Relaxed point defects in BeGeN2 (Pna21)

Each is one defect in a periodic cell, named by the atoms that it adds and removes. Nearby atoms may have rearranged, and its site needn't be the most stable one. Unless it was free, the lattice is the bulk crystal's, which may come from another functional.

B in place of one Ge atom (BBe32Ge31N64, charge -1), loosely relaxed in r2SCAN:
128
Lattice="0 5.9063 -9.6752 0 -5.9063 -9.6752 -10.2882 5.9063 0" pbc="T T T"
N -4.77 3.632 -17.588
N -7.35 5.219 -17.589
N -2.101 2.152 -17.48
Ge -0.431 -0.679 -17.024
Be -2.978 0.738 -16.936
Be -5.558 2.213 -16.929
Ge -8.188 3.687 -16.934
N -2.946 0.68 -15.173
N -5.522 2.271 -15.162
N -0.362 2.267 -15.195
N -8.101 6.585 -15.199
N -0.459 -0.782 -15.11
N -8.182 3.741 -15.056
N -3.036 3.747 -15.06
N -5.612 5.111 -15.061
Be -2.149 -0.74 -14.535
Ge -4.677 0.736 -14.511
Ge -7.258 2.21 -14.499
Ge -2.096 2.217 -14.529
Be -9.881 3.696 -14.53
Be -4.73 3.691 -14.511
Be -7.309 5.167 -14.524
Ge -9.826 6.637 -14.527
N -2.197 -0.684 -12.761
N -7.343 5.227 -12.757
N -9.92 3.63 -12.748
N -4.765 3.633 -12.745
N -2.171 5.23 -12.732
N -9.927 9.567 -12.734
N -4.679 0.793 -12.636
N -7.258 2.154 -12.621
N -2.101 2.158 -12.65
N -9.822 6.702 -12.645
N -4.674 6.699 -12.64
N -7.251 8.066 -12.648
Ge -3.026 -2.225 -12.086
Ge -5.618 -0.735 -12.089
Ge -0.465 -0.737 -12.097
Be -2.983 0.739 -12.099
Be -5.567 2.211 -12.08
Be -0.412 2.228 -12.096
Ge -8.185 3.692 -12.09
Ge -3.021 3.695 -12.096
Ge -5.609 5.171 -12.095
Be -8.128 6.647 -12.098
Be -0.369 -3.732 -12.037
Be -8.191 0.739 -12.033
N -0.263 -3.814 -10.267
N -8.317 0.677 -10.261
N -2.953 0.677 -10.335
N -5.57 2.255 -10.323
N -0.372 2.291 -10.334
N -8.088 6.587 -10.336
N -2.943 6.581 -10.335
N -5.515 8.176 -10.333
N -3.003 -2.193 -10.213
N -5.636 -0.786 -10.216
N -0.466 -0.81 -10.222
N -8.183 3.753 -10.221
N -3.026 3.751 -10.22
N -5.611 5.116 -10.22
N -8.184 9.644 -10.224
N -0.363 5.294 -10.141
Ge -2.017 -3.741 -9.684
Be -4.726 -2.222 -9.672
Be -2.158 -0.754 -9.677
Be -7.402 -0.71 -9.673
B -9.832 0.74 -9.677
Ge -4.695 0.739 -9.677
Ge -7.347 2.16 -9.683
Ge -2.106 2.217 -9.68
Be -9.861 3.618 -9.681
Be -4.753 3.686 -9.673
Be -7.306 5.158 -9.675
Be -2.106 5.206 -9.668
Ge -9.825 6.643 -9.685
Ge -4.667 6.643 -9.675
Ge -7.251 8.126 -9.677
Be -9.864 9.674 -9.667
N -9.819 0.803 -8.022
N -2.2 -0.682 -7.917
N -9.911 3.638 -7.921
N -4.767 3.633 -7.911
N -7.342 5.226 -7.913
N -2.201 5.228 -7.916
N -9.915 9.537 -7.918
N -4.676 0.791 -7.8
N -7.249 2.16 -7.803
N -2.105 2.156 -7.804
N -9.821 6.7 -7.808
N -4.677 6.701 -7.798
N -7.247 8.065 -7.801
Be -0.386 -3.723 -7.332
Ge -3.029 -2.228 -7.268
Ge -5.617 -0.736 -7.265
Ge -0.462 -0.739 -7.266
Be -8.174 0.745 -7.333
Be -2.982 0.737 -7.255
Be -5.563 2.213 -7.265
Be -0.412 2.222 -7.263
Ge -8.181 3.684 -7.264
Ge -3.025 3.693 -7.261
Ge -5.608 5.169 -7.258
Be -8.127 6.645 -7.259
N -2.939 0.68 -5.488
N -5.518 2.272 -5.496
N -0.372 2.272 -5.503
N -8.088 6.585 -5.5
N -0.468 -0.795 -5.393
N -8.184 3.749 -5.382
N -3.037 3.743 -5.382
N -5.612 5.112 -5.379
Ge -7.259 2.21 -4.853
Be -2.144 -0.741 -4.825
Ge -4.677 0.734 -4.842
Ge -2.097 2.218 -4.829
Be -9.882 3.7 -4.833
Be -4.73 3.692 -4.834
Be -7.309 5.17 -4.829
Ge -9.825 6.638 -4.845
N -4.766 3.636 -3.069
N -7.354 5.234 -3.061
N -2.092 2.155 -2.952
N -9.816 6.708 -2.991
Be -2.974 0.735 -2.411
Be -5.555 2.214 -2.42
Ge -8.189 3.689 -2.42
Ge -0.435 -0.683 -2.331

B in place of one Ge atom (BBe32Ge31N64, charge +1), loosely relaxed in r2SCAN:
128
Lattice="0 5.9063 -9.6752 0 -5.9063 -9.6752 -10.2882 5.9063 0" pbc="T T T"
N -4.761 3.626 -17.59
N -7.332 5.217 -17.576
N -2.086 2.148 -17.479
Ge -0.427 -0.676 -17.021
Be -2.983 0.736 -16.923
Be -5.551 2.214 -16.915
Ge -8.164 3.694 -16.907
N -2.94 0.68 -15.172
N -5.513 2.272 -15.157
N -0.353 2.271 -15.201
N -8.088 6.586 -15.186
N -0.447 -0.781 -15.118
N -3.029 3.743 -15.061
N -5.61 5.106 -15.056
N -8.187 3.736 -15.038
Be -2.146 -0.739 -14.536
Ge -4.671 0.735 -14.503
Ge -7.243 2.207 -14.493
Ge -2.09 2.214 -14.527
Be -9.884 3.687 -14.531
Be -4.726 3.689 -14.507
Be -7.305 5.166 -14.514
Ge -9.815 6.641 -14.526
N -2.19 -0.686 -12.756
N -9.938 3.599 -12.709
N -4.763 3.63 -12.742
N -7.355 5.22 -12.75
N -2.196 5.241 -12.75
N -9.936 9.581 -12.7
N -4.67 0.792 -12.628
N -7.25 2.15 -12.611
N -2.093 2.16 -12.646
N -9.823 6.702 -12.642
N -4.697 6.697 -12.647
N -7.259 8.07 -12.638
Be -0.404 -3.805 -12.146
Ge -3.019 -2.233 -12.103
Ge -5.603 -0.737 -12.085
Ge -0.462 -0.74 -12.106
Be -2.979 0.739 -12.098
Be -5.555 2.21 -12.077
Be -0.418 2.227 -12.098
Ge -8.187 3.68 -12.098
Ge -3.02 3.694 -12.105
Ge -5.616 5.163 -12.1
Be -8.129 6.646 -12.098
Be -8.169 0.741 -12.043
N -0.469 -4.395 -10.387
N -2.937 0.678 -10.331
N -5.552 2.259 -10.318
N -0.368 2.294 -10.324
N -8.087 6.59 -10.328
N -3.063 6.575 -10.345
N -5.531 8.191 -10.335
N -2.969 -2.204 -10.223
N -5.624 -0.792 -10.21
N -0.447 -0.804 -10.216
N -8.273 0.68 -10.232
N -8.197 3.734 -10.219
N -2.997 3.774 -10.228
N -5.642 5.097 -10.222
N -8.207 9.65 -10.212
Ge -2.137 -3.796 -9.662
Be -4.73 -2.221 -9.667
Be -2.154 -0.755 -9.667
Ge -4.684 0.734 -9.671
Ge -7.306 2.172 -9.658
Ge -2.118 2.225 -9.67
Be -4.754 3.692 -9.668
Be -7.292 5.161 -9.668
Be -2.235 5.267 -9.662
Ge -9.816 6.65 -9.672
Ge -4.75 6.636 -9.661
Ge -7.241 8.128 -9.668
Be -7.361 -0.716 -9.649
B -9.66 0.732 -9.558
Be -9.692 3.961 -9.56
Be -9.709 9.35 -9.566
N -9.764 0.8 -7.998
N -2.198 -0.686 -7.92
N -4.758 3.639 -7.912
N -9.893 3.653 -7.944
N -7.337 5.221 -7.911
N -2.189 5.238 -7.93
N -9.901 9.542 -7.932
N -4.669 0.792 -7.798
N -7.234 2.165 -7.785
N -2.101 2.162 -7.803
N -9.82 6.702 -7.802
N -4.685 6.699 -7.79
N -7.246 8.069 -7.798
Be -0.373 -3.718 -7.333
Ge -3.029 -2.226 -7.261
Ge -5.598 -0.74 -7.255
Ge -0.476 -0.732 -7.257
Be -8.128 0.743 -7.292
Be -2.987 0.738 -7.256
Be -5.546 2.216 -7.254
Be -0.424 2.223 -7.257
Ge -3.022 3.7 -7.259
Be -8.106 6.645 -7.256
Ge -8.159 3.685 -7.235
Ge -5.603 5.166 -7.24
N -2.944 0.677 -5.499
N -5.513 2.276 -5.492
N -0.373 2.279 -5.517
N -8.062 6.584 -5.513
N -0.464 -0.796 -5.395
N -8.186 3.75 -5.364
N -3.03 3.748 -5.385
N -5.608 5.11 -5.367
Ge -9.801 6.647 -4.903
Be -2.16 -0.737 -4.843
Ge -4.682 0.733 -4.845
Ge -7.248 2.211 -4.84
Ge -2.105 2.212 -4.849
Be -9.88 3.701 -4.839
Be -4.725 3.692 -4.831
Be -7.298 5.172 -4.821
N -4.761 3.631 -3.066
N -9.781 6.713 -3.062
N -2.103 2.136 -2.97
N -7.346 5.237 -3.045
Ge -0.452 -0.635 -2.451
Be -3.026 0.736 -2.428
Be -5.561 2.215 -2.423
Ge -8.182 3.696 -2.42
N -0.544 -0.045 -0.605
